Relaxed surfaces of CuIn5S4Se4 (F-43m)

Miller indices refer to the conventional cell with roughly a = 11.0 Å. A slab's termination, or an adsorbate's site, needn't be the most stable one. Unless it was free, the lattice is the bulk crystal's, which may come from another functional.

A (100) slab (4 Cu, 20 In, 16 S and 16 Se atoms), relaxed in r2SCAN with the first 26 atoms held:
56
Lattice="7.7713 0 0 0 15.5427 0 0 0 25.3303" pbc="T T F"
In 0 1.994 11.255
Se 1.929 3.886 11.281
Se 5.842 3.886 11.281
In 0 5.777 11.255
In 0 9.766 11.255
Se 1.929 11.657 11.281
Se 5.842 11.657 11.281
In 0 13.548 11.255
S 1.807 0 11.387
S 5.964 0 11.387
S 1.807 7.771 11.387
S 5.964 7.771 11.387
Cu 3.886 3.886 12.665
Cu 3.886 11.657 12.665
S 0 1.807 13.943
S 0 5.964 13.943
S 0 9.579 13.943
S 0 13.735 13.943
Se 3.886 1.929 14.049
Se 3.886 5.842 14.049
Se 3.886 9.7 14.049
Se 3.886 13.614 14.049
In 1.994 0 14.075
In 5.777 0 14.075
In 1.994 7.771 14.075
In 5.777 7.771 14.075
Cu 0 0 8.118
S 3.886 2.126 8.314
S 3.886 5.768 8.263
S 3.886 9.774 8.263
S 3.886 13.417 8.314
Se 0 2.184 8.401
Se 0 13.359 8.401
Se 0 5.757 8.478
Se 0 9.786 8.478
In 2.042 3.998 8.697
In 5.729 3.998 8.697
In 2.042 11.544 8.697
In 5.729 11.544 8.697
In 3.886 0 9.773
In 3.886 7.771 9.85
In 0 3.912 15.519
In 0 11.631 15.519
In 3.886 2.202 16.613
In 3.886 13.341 16.613
In 3.886 5.892 16.65
In 3.886 9.651 16.65
Se 2.193 0 16.896
Se 5.578 0 16.896
Se 1.982 7.771 16.863
Se 5.79 7.771 16.863
S 2.059 3.941 17.045
S 5.712 3.941 17.045
S 2.059 11.602 17.045
S 5.712 11.602 17.045
Cu 0 0 17.197

A (100) slab (2 Cu, 10 In, 8 S and 8 Se atoms), relaxed in r2SCAN with the first 14 atoms held:
28
Lattice="7.7713 0 0 0 7.7713 0 0 0 24.0524" pbc="T T F"
In 0 3.886 9.918
In 1.994 0 11.255
In 5.777 0 11.255
Se 3.886 1.929 11.281
Se 3.886 5.842 11.281
S 0 1.807 11.387
S 0 5.964 11.387
Cu 3.886 3.886 12.665
S 1.807 0 13.943
S 5.964 0 13.943
Se 1.929 3.886 14.049
Se 5.842 3.886 14.049
In 0 1.994 14.075
In 0 5.777 14.075
Cu 0 0 8.093
S 2.028 3.886 8.278
S 5.744 3.886 8.278
Se 2.187 0 8.393
Se 5.585 0 8.393
In 3.886 2.138 8.716
In 3.886 5.633 8.716
In 3.886 0 15.592
In 1.95 3.886 16.657
In 5.821 3.886 16.657
Se 0 2.006 16.838
Se 0 5.766 16.838
S 3.886 2.102 17.013
S 3.886 5.67 17.013

A (311) slab (8 Cu, 40 In, 32 S and 32 Se atoms), relaxed in r2SCAN with the first 44 atoms held:
112
Lattice="13.4604 0 0 4.4868 14.881 0 0 0 27.5948" pbc="T T F"
In 4.487 0.623 11.366
In 5.638 4.442 11.366
In 6.73 8.063 11.366
In 7.882 11.882 11.366
In 12.368 4.388 11.454
In 14.612 11.828 11.454
In 8.974 1.353 11.813
In 11.217 8.793 11.813
Se 13.46 2.044 12.236
Se 14.574 5.737 12.236
Se 7.844 5.752 12.212
Se 15.704 9.484 12.236
Se 10.087 13.192 12.212
Se 16.817 13.178 12.236
S 6.574 2.076 12.256
S 8.817 9.517 12.256
In 2.184 3.4 13.067
In 4.427 10.84 13.067
S 3.443 1.133 13.797
S 4.487 4.593 13.797
S 5.687 8.573 13.797
S 6.73 12.034 13.797
Se 11.233 4.73 13.881
Se 13.476 12.17 13.881
S 10.174 0.991 14.029
S 12.417 8.432 14.029
Cu 8.974 5.411 14.298
Cu 11.217 12.852 14.298
In 12.368 2.412 14.68
In 13.46 6.034 14.68
In 14.612 9.853 14.68
In 15.704 13.474 14.68
In 5.638 2.358 14.767
In 7.882 9.799 14.767
In 4.487 6.764 15.127
In 6.73 14.205 15.127
Se 6.73 0.015 15.55
Se 7.844 3.708 15.55
Se 14.574 3.723 15.526
Se 8.974 7.455 15.55
Se 10.087 11.149 15.55
Se 16.817 11.163 15.526
S 13.304 0.047 15.57
S 15.547 7.488 15.57
Se 9.11 1.543 6.924
Se 11.354 8.983 6.924
S 2.168 1.076 7.158
S 4.411 8.517 7.158
S 10.36 5.067 7.512
S 12.603 12.507 7.512
Cu 7.187 2.077 8.089
Cu 9.43 9.517 8.089
In 12.024 6.805 8.198
In 14.267 14.246 8.198
In 11.123 2.665 8.275
In 5.628 6.762 8.265
In 13.367 10.106 8.275
In 7.871 14.203 8.265
Se 12.24 0.221 8.543
Se 14.484 7.661 8.543
Se 6.569 4.275 8.759
Se 8.812 11.716 8.759
Se 5.716 0.416 8.917
Se 7.959 7.857 8.917
S 13.297 3.916 8.996
S 15.54 11.356 8.996
In 1.411 2.028 9.29
In 3.655 9.468 9.29
In 8.915 5.437 9.644
In 11.159 12.878 9.644
S 10.074 3.19 10.575
S 11.157 6.641 10.602
Se 4.394 6.757 10.613
S 12.317 10.631 10.575
S 13.401 14.082 10.602
Se 6.638 14.197 10.613
Cu 13.229 0.119 10.729
Cu 15.473 7.559 10.729
S 3.385 2.916 10.751
S 5.629 10.357 10.751
In 8.97 1.471 16.494
In 11.213 8.912 16.494
In 10.331 4.987 16.969
S 12.386 6.622 17.034
In 12.574 12.428 16.969
S 14.629 14.062 17.034
S 11.231 2.653 17.053
S 13.474 10.094 17.053
S 5.657 6.336 17.225
S 7.9 13.777 17.225
Se 4.469 2.604 17.316
Se 6.713 10.044 17.316
Cu 2.097 3.043 17.752
Cu 4.34 10.484 17.752
In 5.694 0.299 17.951
In 14.79 7.324 18.018
In 7.937 7.739 17.951
In 17.033 14.764 18.018
In 6.651 4.021 18.441
In 8.894 11.462 18.441
S 8.823 5.516 18.826
S 11.066 12.957 18.826
Se 7.802 1.68 18.933
Se 10.045 9.121 18.933
Se 1.92 5.075 19.122
Se 4.163 12.515 19.122
Se 0.899 1.393 19.161
Se 3.143 8.834 19.161
In 4.171 6.4 19.359
In 6.414 13.84 19.359
S 5.826 5.12 20.522
S 8.069 12.56 20.522

A (110) slab (3 Cu, 15 In, 12 S and 12 Se atoms), relaxed in r2SCAN with the first 14 atoms held:
42
Lattice="7.7713 0 0 0 10.9903 0 0 0 24.1897" pbc="T T F"
S 3.886 1.278 11.056
In 0 4.085 11.14
Se 0 1.384 11.177
Se 3.886 6.879 11.205
In 3.886 9.58 11.243
S 0 6.773 11.327
Cu 0 0 13.134
In 3.886 2.748 13.134
S 1.807 4.217 13.134
S 5.964 4.217 13.134
In 1.994 6.905 13.134
In 5.777 6.905 13.134
Se 1.957 9.607 13.134
Se 5.815 9.607 13.134
Se 3.886 6.99 6.949
S 0 6.751 7.008
Se 0 1.779 7.205
S 3.886 0.894 7.485
In 0 4.406 7.728
In 3.886 9.362 7.736
Cu 3.886 5.845 8.968
In 1.92 1.412 9.115
In 5.851 1.412 9.115
In 0 7.974 9.108
Se 2.072 4.162 9.337
Se 5.699 4.162 9.337
S 1.915 9.657 9.372
S 5.856 9.657 9.372
Se 0 1.582 14.87
S 0 6.903 14.914
S 3.886 1.221 15.033
Se 3.886 6.817 15.14
In 3.886 9.51 15.218
In 0 4.315 15.294
In 0 9.464 15.497
Cu 3.886 4.825 16.473
In 1.934 1.483 16.613
In 5.837 1.483 16.613
S 1.992 10.007 17.038
S 5.779 10.007 17.038
Se 1.881 3.95 17.275
Se 5.89 3.95 17.275

A (111) slab (2 Cu, 10 In, 8 S and 8 Se atoms), relaxed in r2SCAN with the first 11 atoms held:
28
Lattice="7.7713 0 0 -3.8857 6.7302 0 0 0 26.1742" pbc="T T F"
S 2.078 1.2 11.81
S 5.693 1.2 11.81
S 3.886 4.33 11.81
Se 0 4.487 11.849
In 0 0 12.659
In 3.886 2.243 13.515
Cu 0 4.487 14.245
Se 3.886 0.016 15.044
Se 1.957 3.357 15.044
Se 5.815 3.357 15.044
S 0 0 15.204
In 0 4.487 6.906
Cu 0 0 8.551
Se 0 2.305 8.629
Se -1.89 5.578 8.629
Se 1.89 5.578 8.629
S 3.886 2.243 8.943
In 3.886 0.024 10.235
In 1.964 3.353 10.235
In 5.807 3.353 10.235
In 1.935 1.117 16.76
In 5.836 1.117 16.76
In 3.886 4.495 16.76
In 0 4.487 17.548
S 0 2.124 18.156
Se 3.886 2.243 18.199
S -2.047 5.668 18.156
S 2.047 5.668 18.156
